Relaxed structures from a DFT study of an O vacancy holding one H in amorphous InGaZnO4 of low density (5.53 g/cm³)

They can include metastable forms and reference structures, such as a clean host or a free molecule. Learned potentials proposed many of the starting structures, and made any amorphous part.

A periodic cell (24 Ga, 1 H, 24 In, 95 O and 24 Zn atoms, charge -1), relaxed in HSE06:
168
Lattice="13.1141 0 0 0 13.1141 0 0 0 13.1141" pbc="T T T"
Ga 7.32 3.27 0.049
In 9.615 6.464 0.317
O 5.58 2.84 0.414
O 11.902 9.724 0.39
O 11.957 0.463 0.544
O 11.621 6.152 0.468
O 8.015 1.639 0.623
O 3.422 5.353 0.554
Zn 0.738 9.995 0.615
O 2.459 2.386 0.756
Zn 1.733 4.194 0.823
O 6.102 12.153 0.873
O 7.947 4.759 0.953
Ga 5.123 10.503 1.016
H 3.518 8.17 1.106
O 6.667 9.453 1.178
In 7.935 11.136 1.272
O 2.255 12.34 1.289
O 5.947 6.649 1.461
Ga 4.125 6.79 1.524
Ga 2.598 0.936 1.846
O 9.785 0.467 2.059
Zn 4.631 3.002 2.112
O 9.379 7.638 2.061
In 10.902 9.158 2.129
O 4.43 0.987 2.181
Ga 11.595 0.717 2.335
Zn 12.354 5.887 2.288
O 9.604 10.687 2.341
O 1.4 9.73 2.415
Ga 8.384 1.559 2.458
O 0.841 4.655 2.522
O 12.453 7.774 2.621
In 7.245 7.928 2.652
O 4.361 10.858 2.686
Ga 2.53 11.156 2.685
O 11.727 2.505 2.842
Ga 7.506 4.607 2.819
O 8.845 3.242 3.095
O 1.512 1.275 3.237
O 3.488 6.441 3.249
O 5.975 3.814 3.304
In 5.451 12.724 3.274
Zn 0.45 2.815 3.39
O 7.047 11.376 3.353
O 7.131 0.98 3.635
O 3.316 3.588 3.601
Ga 2.307 5.083 3.593
O 12.326 12.845 3.637
O 7.894 6.128 3.688
Ga 0.285 8.955 3.66
Ga 10.525 3.495 3.793
O 11.12 5.246 3.778
Zn 9.743 6.69 3.798
O 5.52 8.248 3.829
O 11.824 9.917 3.998
Zn 8.814 10.931 4.107
O 8.033 9.116 4.4
O 2.07 11.639 4.366
Ga 4.559 6.996 4.673
In 6.045 10.046 4.666
Ga 11.578 11.58 4.713
In 0.951 0.196 4.956
In 4.814 3.633 5.081
O 1.662 5.475 5.251
O 0.577 8.268 5.326
O 5.003 11.842 5.28
O 9.893 11.93 5.295
Ga 6.77 1.264 5.409
O 4.934 1.564 5.353
O 0.315 2.179 5.411
O 10.328 7.338 5.534
O 10.418 3.323 5.622
O 5.169 5.613 5.763
O 3.463 7.964 5.771
Zn 3.111 11.635 5.934
Ga 1.837 7.153 6.054
Zn 8.758 8.473 6.057
O 12.759 11.936 6.084
Zn 1.38 3.713 6.178
In 11.095 5.379 6.204
O 7.051 2.881 6.273
Zn 11.961 8.23 6.282
O 7.349 13.01 6.493
O 5.999 9.74 6.744
O 2.17 0.106 6.77
Zn 3.6 1.335 6.833
O 3.17 3.297 6.83
In 11.97 2.186 6.909
O 12.696 4.167 6.947
In 8.889 3.046 7.248
In 9.209 12.412 7.242
O 7.645 7.386 7.33
Zn 4.326 8.865 7.256
O 8.839 10.071 7.354
In 5.73 11.925 7.375
O 10.128 1.388 7.507
O 3.562 10.631 7.531
O 9.571 4.966 7.581
O 11.994 6.708 7.605
In 5.882 6.033 7.673
Ga 12.505 11.156 7.7
O 1.742 6.828 7.812
O 11.864 9.434 7.758
Zn 6.06 2.32 7.998
O 5.029 0.693 8.178
Zn 0.3 5.547 8.168
Ga 8.786 6.354 8.442
O 10.929 11.839 8.392
In 7.215 9.331 8.456
O 12.57 1.166 8.649
O 4.69 7.473 8.629
O 5.243 4.085 8.71
Zn 10.215 9.945 8.775
O 0.773 11.388 8.882
O 7.691 2.646 8.951
In 3.167 3.656 8.968
Ga 2.567 10.76 9.026
O 7.294 5.569 9.14
O 6.4 11.122 9.149
In 1.277 0.351 9.214
O 1.259 4.358 9.305
Zn 2.76 7.353 9.299
Zn 11.783 7.672 9.309
O 8.727 13.06 9.32
O 2.789 1.696 9.495
O 9.757 7.502 9.452
In 10.817 0.458 9.638
O 2.298 9.204 9.948
Zn 4.356 0.412 10.039
O 2.99 12.119 10.114
Ga 6.477 4.346 10.204
O 7.055 8.345 10.246
Ga 8.03 1.533 10.393
O 9.091 10.081 10.387
Zn 7.737 11.773 10.436
O 12.003 9.203 10.649
O 12.708 6.46 10.672
Zn 5.357 7.646 10.653
Zn 0.649 9.906 10.846
Ga 0.942 5.247 10.9
O 2.576 6.238 10.925
O 3.736 3.582 11.046
Ga 8.755 8.107 10.955
O 6.712 0.422 11.141
O 9.754 1.565 11.176
O 0.815 0.852 11.28
O 11.39 12.338 11.343
O 7.378 3.261 11.353
O 5.559 5.623 11.371
In 2.341 2.188 11.771
Ga 3.805 5.182 11.869
O 8.246 6.519 11.947
In 10.581 10.411 11.887
O 3.865 0.585 12.004
In 3.274 8.543 11.959
O 1.07 3.991 12.177
O 0.911 11.324 12.241
In 12.305 7.752 12.319
O 10.032 8.327 12.333
Zn 2.847 11.998 12.281
Ga 12.933 12.824 12.268
O 1.202 8.538 12.48
O 8.985 11.711 12.676
In 9.881 0.469 12.935
Zn 6.671 6.147 12.92
O 3.839 10.394 12.861
In 5.679 0.811 12.975

A periodic cell (24 Ga, 24 In, 96 O and 24 Zn atoms), relaxed in r2SCAN:
168
Lattice="13.1141 0 0 0 13.1141 0 0 0 13.1141" pbc="T T T"
In 5.699 0.706 0.027
Zn 6.301 7.442 0.017
In 9.458 6.362 0.419
O 12.075 0.559 0.517
O 7.987 1.613 0.476
O 5.593 2.837 0.453
O 11.478 5.93 0.459
O 4.267 8.038 0.603
O 11.712 10.291 0.621
O 5.927 11.822 0.593
O 3.414 5.166 0.733
Zn 0.514 10.106 0.7
O 2.588 2.339 0.853
Zn 1.684 4.075 0.904
O 8.118 4.618 0.942
Ga 4.926 10.153 1.001
O 6.655 9.206 1.157
In 7.739 11.117 1.214
O 2.341 12.252 1.376
Ga 4.204 6.559 1.644
O 6.048 6.359 1.786
O 9.864 0.389 1.905
Ga 2.71 0.833 1.928
Zn 4.467 3.011 2.006
In 10.758 9.231 2.125
Ga 8.509 1.527 2.242
O 9.372 7.597 2.163
Ga 11.662 0.65 2.299
O 4.557 0.954 2.317
Zn 12.268 5.859 2.255
O 1.288 9.737 2.439
O 9.298 10.633 2.39
Ga 7.137 5.015 2.498
O 12.326 7.77 2.51
O 0.767 4.614 2.553
O 4.288 10.433 2.728
Ga 2.558 11.038 2.781
O 11.773 2.437 2.854
In 7.361 7.994 2.899
O 8.915 3.111 3.238
O 3.287 6.584 3.246
O 1.645 1.259 3.336
Zn 0.489 2.742 3.42
O 6.106 3.75 3.402
O 6.83 11.565 3.401
O 3.346 3.722 3.516
O 7.34 1.136 3.594
Ga 2.195 5.141 3.612
Ga 0.163 8.9 3.615
O 12.33 12.795 3.66
O 7.928 6.049 3.769
Zn 9.789 6.571 3.83
Ga 10.625 3.426 3.859
O 11.195 5.188 3.863
O 5.535 8.164 3.905
In 5.552 0.085 3.961
O 11.703 9.866 4.029
Zn 8.598 11.127 4.15
Ga 7.392 2.802 4.355
O 7.912 9.268 4.513
In 5.755 10.116 4.537
O 2.065 11.576 4.454
Ga 4.423 7.022 4.676
Ga 11.532 11.541 4.75
In 0.943 0.147 5
In 4.529 3.597 5.214
O 1.683 5.464 5.339
O 0.461 8.185 5.273
O 9.853 11.942 5.312
O 0.31 2.16 5.432
O 4.809 11.824 5.426
O 5.032 1.609 5.482
O 10.268 7.292 5.575
O 10.5 3.276 5.701
O 5.048 5.583 5.67
O 3.382 8.001 5.8
Zn 8.732 8.475 6.044
O 7.286 3.095 6.121
Ga 1.752 7.196 6.11
Zn 2.951 11.504 6.117
O 12.748 11.874 6.122
Zn 1.311 3.713 6.255
In 11.108 5.338 6.289
Zn 11.876 8.235 6.268
O 7.299 12.893 6.614
O 5.943 9.667 6.719
O 3.088 3.202 6.824
O 2.103 0.059 6.918
Zn 3.607 1.232 6.956
In 12.04 2.111 7.001
Zn 6.452 1.478 7.125
O 12.72 4.128 7.139
In 8.993 2.988 7.292
O 7.663 7.275 7.348
Zn 4.329 8.752 7.313
In 9.146 12.296 7.288
O 8.883 9.973 7.412
In 5.687 11.773 7.45
In 5.937 5.955 7.504
O 10.177 1.333 7.637
O 11.995 6.701 7.613
O 3.495 10.47 7.648
O 9.587 4.912 7.721
O 11.888 9.382 7.804
Ga 12.543 11.116 7.765
O 1.654 7.056 7.897
O 5.016 0.553 8.172
Zn 0.326 5.613 8.268
In 7.183 9.291 8.425
O 10.937 11.779 8.426
O 5.274 4.145 8.46
Ga 8.793 6.319 8.55
O 4.728 7.307 8.648
O 12.669 1.059 8.694
O 7.538 2.4 8.773
Zn 10.246 9.911 8.846
In 3.325 3.634 8.967
O 0.798 11.255 9.02
In 1.431 0.31 9.237
Ga 2.648 10.66 9.223
O 1.564 4.624 9.333
O 7.252 5.55 9.303
Zn 11.815 7.712 9.282
O 6.39 11.026 9.265
Zn 2.818 7.305 9.355
O 8.702 12.917 9.401
In 10.831 0.426 9.63
O 2.926 1.72 9.587
O 9.804 7.367 9.624
Ga 6.661 3.827 9.662
Zn 4.625 0.333 10.142
O 3.082 12.143 10.124
O 7.128 8.348 10.216
O 2.355 9.118 10.2
Zn 5.973 6.895 10.28
Ga 7.968 1.349 10.352
O 9.164 10.002 10.477
O 12.795 6.397 10.607
Zn 7.731 11.637 10.586
O 11.985 9.169 10.68
Zn 0.531 10.037 10.783
Ga 1.107 5.315 10.976
O 6.534 0.388 11.1
O 9.706 1.553 11.105
O 3.906 3.717 11.057
Ga 8.81 8.162 11.058
O 7.331 3.166 11.211
O 2.668 6.489 11.214
O 0.946 0.849 11.306
O 11.409 12.378 11.386
In 2.524 2.191 11.786
O 5.424 6.16 11.88
Ga 3.901 5.224 12.044
In 10.606 10.429 11.972
O 3.893 0.563 12.115
O 1.237 3.991 12.184
In 2.841 8.477 12.248
O 7.98 6.98 12.281
In 12.189 7.527 12.289
O 0.929 11.3 12.25
Zn 2.883 11.991 12.311
Ga 13.01 12.856 12.274
O 10.196 8.266 12.477
O 8.844 11.715 12.574
O 3.745 10.308 12.695
In 9.955 0.405 12.831
O 0.86 8.448 12.783
Ga 7.274 3.32 13.028

A periodic cell (24 Ga, 1 H, 24 In, 95 O and 24 Zn atoms, charge +1), relaxed in r2SCAN:
168
Lattice="13.1141 0 0 0 13.1141 0 0 0 13.1141" pbc="T T T"
Ga 7.287 3.38 0.025
In 9.355 6.435 0.33
O 5.53 2.934 0.355
O 11.404 6.09 0.449
O 11.824 9.844 0.422
O 11.972 0.448 0.549
O 7.871 1.632 0.584
O 3.586 5.173 0.642
Zn 0.644 10.014 0.631
O 5.997 12.098 0.736
O 2.491 2.395 0.771
Zn 1.703 4.189 0.847
O 8.174 4.678 0.985
O 6.538 9.39 1.03
Ga 4.998 10.512 0.982
In 7.823 11.139 1.17
O 2.159 12.268 1.258
O 6.168 6.681 1.512
Ga 2.493 0.864 1.795
Zn 4.352 2.912 1.916
O 9.752 0.492 1.998
Ga 4.782 5.648 1.966
O 4.351 0.943 2.107
O 9.311 7.643 2.105
In 10.803 9.18 2.108
Zn 12.231 5.855 2.206
Ga 11.575 0.708 2.333
O 9.478 10.716 2.259
Ga 8.319 1.55 2.394
O 1.323 9.707 2.434
O 0.774 4.685 2.498
O 12.324 7.74 2.601
O 4.294 10.844 2.673
Ga 2.455 11.122 2.701
O 11.677 2.501 2.839
Ga 7.569 4.642 2.777
In 7.305 7.896 2.858
O 5.73 4.265 2.95
O 1.432 1.268 3.187
O 8.727 3.181 3.219
O 3.55 6.381 3.187
O 6.956 11.387 3.276
In 5.334 12.741 3.31
Zn 0.404 2.834 3.388
O 3.21 3.61 3.515
O 7.011 1.027 3.55
Ga 2.213 5.152 3.584
Ga 0.173 8.917 3.634
O 12.284 12.841 3.657
Ga 10.468 3.464 3.806
O 11.123 5.201 3.806
O 7.96 6.053 3.822
Zn 9.818 6.68 3.794
O 5.524 8.263 3.888
O 11.724 9.909 3.981
Zn 8.753 11.045 4.039
O 8.028 9.207 4.439
O 2.086 11.688 4.38
Ga 4.484 7.035 4.66
In 6.005 10.09 4.679
Ga 11.54 11.565 4.731
In 0.913 0.206 4.953
In 4.654 3.633 5.029
Ga 6.754 1.286 5.345
O 4.893 1.571 5.251
O 1.667 5.524 5.281
O 0.506 8.279 5.31
O 4.929 11.857 5.302
O 9.848 11.98 5.263
O 0.32 2.21 5.398
O 10.325 7.348 5.54
O 10.439 3.292 5.647
O 5.131 5.59 5.663
O 3.423 7.995 5.773
Zn 8.802 8.511 6.05
Zn 3.032 11.563 6
Ga 1.781 7.224 6.085
O 12.76 11.894 6.088
O 7.032 2.905 6.206
Zn 1.351 3.748 6.195
In 11.099 5.361 6.211
Zn 11.928 8.229 6.303
O 7.34 13.046 6.442
O 2.125 0.08 6.834
Zn 3.575 1.301 6.785
O 3.158 3.278 6.761
O 5.96 9.766 6.753
In 11.989 2.175 6.93
O 12.723 4.174 7.04
In 8.881 3.033 7.203
In 9.198 12.421 7.239
O 7.643 7.407 7.3
Zn 4.344 8.801 7.285
O 8.869 10.099 7.337
In 5.72 11.964 7.362
In 5.941 5.96 7.528
O 10.13 1.391 7.559
O 9.512 4.975 7.554
O 11.937 6.7 7.637
O 3.496 10.524 7.555
Ga 12.527 11.138 7.72
O 11.873 9.414 7.798
Zn 6.059 2.283 7.908
O 1.634 7.062 7.863
O 4.993 0.712 8.12
Zn 0.297 5.625 8.222
Ga 8.801 6.393 8.419
In 7.213 9.405 8.414
O 10.943 11.839 8.396
O 12.624 1.117 8.635
O 5.303 4.066 8.579
O 4.726 7.348 8.607
Zn 10.23 9.959 8.78
O 7.642 2.713 8.939
In 3.251 3.62 8.931
O 0.799 11.268 8.959
Ga 2.651 10.665 9.131
O 6.42 11.205 9.144
In 1.358 0.298 9.16
O 7.266 5.691 9.205
O 1.509 4.646 9.314
Zn 2.835 7.266 9.286
Zn 11.787 7.706 9.316
O 8.699 13.076 9.32
O 2.832 1.682 9.498
O 9.734 7.491 9.514
In 10.828 0.473 9.631
Zn 4.502 0.391 10.091
Ga 6.564 4.213 10.098
O 2.376 9.124 10.129
O 3.071 12.104 10.109
Zn 5.956 7.042 10.321
O 7 8.557 10.25
Ga 8.008 1.538 10.376
O 9.117 10.102 10.379
Zn 7.758 11.782 10.477
O 12.808 6.51 10.656
O 11.98 9.195 10.667
Zn 0.534 10.046 10.685
O 6.539 0.508 11.014
O 3.746 3.556 11.021
Ga 1.09 5.381 10.96
Ga 8.731 8.23 10.965
O 2.783 6.409 11.141
O 9.739 1.567 11.155
O 0.845 0.805 11.265
O 7.473 3.245 11.346
O 5.622 5.449 11.254
O 11.382 12.351 11.354
In 2.361 2.164 11.742
Ga 3.982 5.079 11.945
In 10.573 10.436 11.908
O 3.829 0.548 12.059
O 7.848 6.99 12.14
In 2.961 8.414 12.102
O 1.165 4.06 12.171
H 4.793 7.854 12.236
O 0.898 11.259 12.196
Zn 2.827 11.956 12.249
In 12.183 7.69 12.348
O 10.048 8.295 12.345
Ga 12.946 12.805 12.274
O 8.851 11.756 12.543
O 1.044 8.345 12.776
In 9.88 0.469 12.907
O 3.68 10.237 12.874
In 5.682 0.864 12.97
Zn 6.308 7.73 13.009

A periodic cell (24 Ga, 1 H, 24 In, 95 O and 24 Zn atoms, charge +1), relaxed in HSE06:
168
Lattice="13.1141 0 0 0 13.1141 0 0 0 13.1141" pbc="T T T"
Ga 7.344 3.354 0.026
In 9.341 6.462 0.316
O 5.617 2.817 0.384
O 11.382 6.119 0.427
O 11.815 9.818 0.424
O 11.944 0.453 0.552
O 8.014 1.658 0.584
O 3.625 5.148 0.624
Zn 0.633 9.997 0.639
O 2.533 2.369 0.764
O 6.011 12.15 0.803
Zn 1.754 4.163 0.851
O 8.167 4.698 0.974
O 6.536 9.442 0.986
Ga 5.004 10.539 0.963
In 7.841 11.136 1.192
O 2.19 12.29 1.253
O 6.162 6.732 1.523
Ga 2.486 0.877 1.839
Zn 4.437 2.871 1.947
Ga 4.795 5.661 1.945
O 9.756 0.448 2.062
O 9.307 7.63 2.111
In 10.807 9.158 2.107
Zn 12.227 5.856 2.178
O 4.296 0.95 2.259
O 9.462 10.652 2.288
Ga 11.571 0.701 2.35
Ga 8.349 1.54 2.416
O 1.323 9.725 2.444
O 0.786 4.684 2.478
O 12.337 7.742 2.587
O 4.297 10.834 2.652
Ga 2.463 11.134 2.689
Ga 7.567 4.634 2.763
O 11.643 2.491 2.855
O 5.73 4.276 2.898
In 7.319 7.867 2.895
O 1.356 1.28 3.166
O 8.723 3.184 3.219
O 3.557 6.374 3.17
O 6.966 11.36 3.295
In 5.368 12.703 3.273
Zn 0.361 2.856 3.385
O 7.007 1.029 3.542
O 3.212 3.617 3.527
Ga 2.215 5.154 3.564
Ga 0.174 8.912 3.629
O 12.286 12.831 3.665
Ga 10.456 3.483 3.816
O 11.127 5.2 3.765
O 7.961 6.031 3.821
Zn 9.823 6.656 3.8
O 5.534 8.255 3.899
O 11.729 9.899 3.972
Zn 8.765 11.004 4.059
O 2.114 11.739 4.352
O 8.015 9.179 4.462
Ga 4.482 7.023 4.645
In 6.005 10.076 4.683
Ga 11.553 11.55 4.727
In 0.906 0.212 4.945
In 4.571 3.649 5.08
Ga 6.771 1.322 5.331
O 1.667 5.518 5.259
O 0.5 8.262 5.3
O 4.949 11.862 5.295
O 9.865 11.948 5.274
O 4.923 1.64 5.351
O 0.301 2.207 5.411
O 10.326 7.319 5.556
O 10.439 3.349 5.657
O 5.127 5.582 5.664
O 3.414 7.969 5.75
Zn 3.035 11.583 5.989
Ga 1.776 7.21 6.07
Zn 8.799 8.487 6.069
O 12.779 11.863 6.076
O 7.103 2.902 6.221
Zn 1.329 3.757 6.186
In 11.085 5.366 6.258
Zn 11.935 8.217 6.317
O 7.361 13.071 6.422
O 5.925 9.765 6.744
O 2.118 0.088 6.813
Zn 3.557 1.312 6.83
O 3.124 3.293 6.788
In 11.998 2.193 6.947
O 12.715 4.179 7.056
In 8.906 3.048 7.231
In 9.217 12.456 7.216
O 7.621 7.384 7.3
Zn 4.31 8.796 7.264
O 8.84 10.089 7.343
In 5.758 11.994 7.317
O 10.151 1.411 7.528
In 5.919 5.956 7.532
O 3.407 10.478 7.523
O 9.528 4.975 7.617
O 11.942 6.702 7.653
Ga 12.509 11.123 7.704
O 1.645 7.038 7.843
O 11.839 9.414 7.799
Zn 6.082 2.289 7.887
O 5.009 0.71 8.134
Zn 0.299 5.625 8.239
Ga 8.777 6.396 8.437
In 7.178 9.402 8.386
O 10.937 11.849 8.366
O 5.291 4.054 8.577
O 4.711 7.342 8.593
O 12.612 1.129 8.653
Zn 10.196 9.986 8.779
In 3.24 3.625 8.944
O 7.649 2.717 8.951
O 0.756 11.27 8.96
Ga 2.595 10.652 9.1
O 6.4 11.211 9.087
In 1.315 0.295 9.188
O 7.243 5.682 9.195
O 1.516 4.653 9.334
Zn 2.818 7.269 9.287
Zn 11.76 7.703 9.331
O 8.732 13.099 9.276
O 2.791 1.685 9.464
O 9.707 7.514 9.509
In 10.843 0.448 9.636
Zn 4.384 0.387 10.015
Ga 6.56 4.205 10.095
O 2.356 9.127 10.126
O 2.998 12.091 10.083
O 6.997 8.563 10.218
Zn 5.957 7.043 10.31
Ga 8.067 1.554 10.374
O 9.101 10.145 10.403
Zn 7.74 11.81 10.397
O 12.799 6.501 10.673
O 11.968 9.193 10.68
Zn 0.506 10.075 10.702
O 3.739 3.546 11.022
Ga 1.078 5.374 10.978
Ga 8.719 8.264 10.96
O 6.702 0.442 11.051
O 2.768 6.413 11.147
O 9.785 1.551 11.153
O 5.609 5.441 11.231
O 0.868 0.804 11.297
O 7.472 3.238 11.344
O 11.42 12.325 11.324
In 2.372 2.163 11.758
Ga 3.969 5.092 11.919
In 10.567 10.449 11.927
O 3.88 0.539 11.985
O 7.838 7.022 12.134
In 2.952 8.438 12.087
O 1.177 4.051 12.181
H 4.766 7.846 12.217
O 0.886 11.27 12.221
In 12.174 7.704 12.341
O 10.033 8.313 12.335
Zn 2.815 11.967 12.25
Ga 12.934 12.815 12.285
O 8.934 11.758 12.641
O 1.047 8.345 12.77
O 3.706 10.255 12.841
In 9.868 0.499 12.941
In 5.738 0.824 12.879
Zn 6.314 7.774 13.021

A periodic cell (24 Ga, 1 H, 24 In, 95 O and 24 Zn atoms, charge +1), relaxed in r2SCAN:
168
Lattice="13.1141 0 0 0 13.1141 0 0 0 13.1141" pbc="T T T"
Ga 7.204 3.442 0.027
O 5.419 3.036 0.257
In 9.341 6.303 0.428
O 11.81 9.867 0.428
O 12.004 0.42 0.517
O 11.388 6.009 0.499
O 7.757 1.685 0.622
O 2.137 2.26 0.724
O 3.573 5.223 0.677
Zn 0.572 10.201 0.667
O 6.024 12.108 0.83
Zn 1.888 4.164 0.859
H 1.031 7.882 0.862
O 6.55 9.35 0.891
Ga 5.026 10.473 0.926
O 8.071 4.669 1.101
In 7.836 11.053 1.146
O 2.205 12.285 1.292
Ga 4.075 6.909 1.45
O 5.928 6.686 1.668
Ga 2.612 0.893 1.829
O 9.774 0.511 1.909
Zn 4.612 3.241 1.994
O 4.467 1.048 2.053
In 10.787 9.115 2.093
O 9.302 7.574 2.167
O 9.509 10.694 2.232
Ga 11.591 0.685 2.299
Zn 12.253 5.802 2.259
Ga 8.335 1.552 2.385
O 1.308 9.737 2.401
O 0.809 4.648 2.454
O 12.431 7.732 2.481
O 4.297 10.818 2.613
Ga 2.477 11.125 2.727
O 11.773 2.455 2.853
Ga 7.568 4.506 2.936
In 7.253 7.763 2.93
O 8.869 3.111 3.233
O 3.272 6.66 3.17
In 5.41 12.667 3.164
O 1.667 1.267 3.328
Zn 0.523 2.768 3.318
O 6.017 3.678 3.292
O 6.981 11.243 3.255
O 7.144 0.814 3.55
O 3.302 3.725 3.462
Ga 2.227 5.191 3.556
Ga 0.182 8.905 3.619
O 12.331 12.799 3.602
Ga 10.576 3.421 3.845
O 11.154 5.18 3.815
O 7.957 5.979 3.906
Zn 9.803 6.607 3.856
O 5.496 8.307 3.911
O 11.722 9.872 3.946
Zn 8.777 10.951 4.028
O 2.074 11.61 4.429
O 8.057 9.108 4.479
Ga 4.406 7.065 4.587
In 6.064 10.072 4.748
Ga 11.557 11.542 4.692
In 0.935 0.177 4.972
In 4.741 3.611 5.007
O 9.862 11.924 5.246
Ga 6.803 1.185 5.292
O 4.955 1.544 5.318
O 1.669 5.52 5.277
O 0.484 8.249 5.29
O 4.961 11.831 5.284
O 0.308 2.171 5.392
O 5.075 5.638 5.574
O 10.345 7.29 5.596
O 10.469 3.304 5.699
O 3.414 8.046 5.773
Zn 3.087 11.554 6.011
Zn 1.347 3.727 6.135
Ga 1.797 7.229 6.063
Zn 8.798 8.426 6.112
O 12.758 11.894 6.068
O 7.174 2.774 6.152
In 11.044 5.341 6.327
Zn 11.955 8.196 6.362
O 7.343 12.978 6.485
Zn 3.599 1.289 6.726
O 3.122 3.236 6.727
O 6.011 9.755 6.826
O 2.144 0.081 6.899
In 12.022 2.166 6.943
O 12.732 4.173 7.031
In 8.903 2.969 7.243
In 9.209 12.371 7.238
Zn 4.35 8.823 7.273
In 5.901 5.987 7.441
O 7.642 7.329 7.39
O 8.903 10.041 7.358
In 5.707 11.929 7.413
O 10.166 1.355 7.589
O 3.565 10.574 7.62
Zn 6.084 2.166 7.743
O 9.446 4.913 7.687
O 11.949 6.68 7.705
Ga 12.569 11.159 7.716
O 11.933 9.425 7.818
O 1.637 7.114 7.853
Zn 0.379 5.617 8.131
O 4.96 0.675 8.152
O 5.381 4.01 8.173
O 10.964 11.835 8.387
In 7.268 9.416 8.499
O 12.678 1.113 8.633
Ga 8.672 6.279 8.596
O 4.676 7.348 8.565
In 3.375 3.743 8.839
Zn 10.297 9.938 8.767
O 7.554 2.653 8.96
O 0.83 11.295 8.967
In 1.478 0.397 9.124
Ga 2.694 10.72 9.195
O 6.455 11.21 9.217
O 1.551 4.614 9.251
Zn 2.778 7.456 9.317
O 7.042 5.688 9.363
Zn 11.742 7.57 9.408
O 8.71 13.069 9.359
In 10.841 0.472 9.615
O 9.731 7.309 9.641
O 2.942 1.905 9.707
Ga 6.425 4.028 9.956
O 3.088 12.239 10.071
Zn 4.646 0.396 10.159
Zn 5.828 7.091 10.224
O 7.064 8.504 10.298
O 2.396 9.221 10.258
Ga 7.992 1.541 10.429
O 9.191 10.019 10.351
Zn 7.824 11.753 10.527
O 4.619 4.303 10.627
Zn 0.533 10.064 10.611
O 12.046 9.082 10.739
O 12.705 6.356 10.778
Ga 1.116 5.39 10.868
Ga 8.741 8.124 11.034
O 6.51 0.565 11.086
O 2.594 6.559 11.078
O 0.827 0.807 11.197
O 9.739 1.577 11.171
O 7.444 3.342 11.344
O 11.378 12.327 11.338
In 2.375 2.078 11.771
Ga 3.877 5.353 11.949
O 4.966 6.96 11.899
In 10.574 10.403 11.902
O 1.86 4.157 12.001
O 3.853 0.567 12.115
O 7.923 6.767 12.139
O 0.915 11.253 12.178
Zn 2.86 11.967 12.249
Ga 12.958 12.808 12.223
In 12.078 7.619 12.394
In 3.143 8.324 12.393
O 9.996 8.307 12.45
O 8.825 11.729 12.492
O 3.818 10.307 12.692
In 9.911 0.422 12.874
In 5.671 0.911 13.105
Zn 6.436 7.537 13.086
O 0.967 8.2 13.06
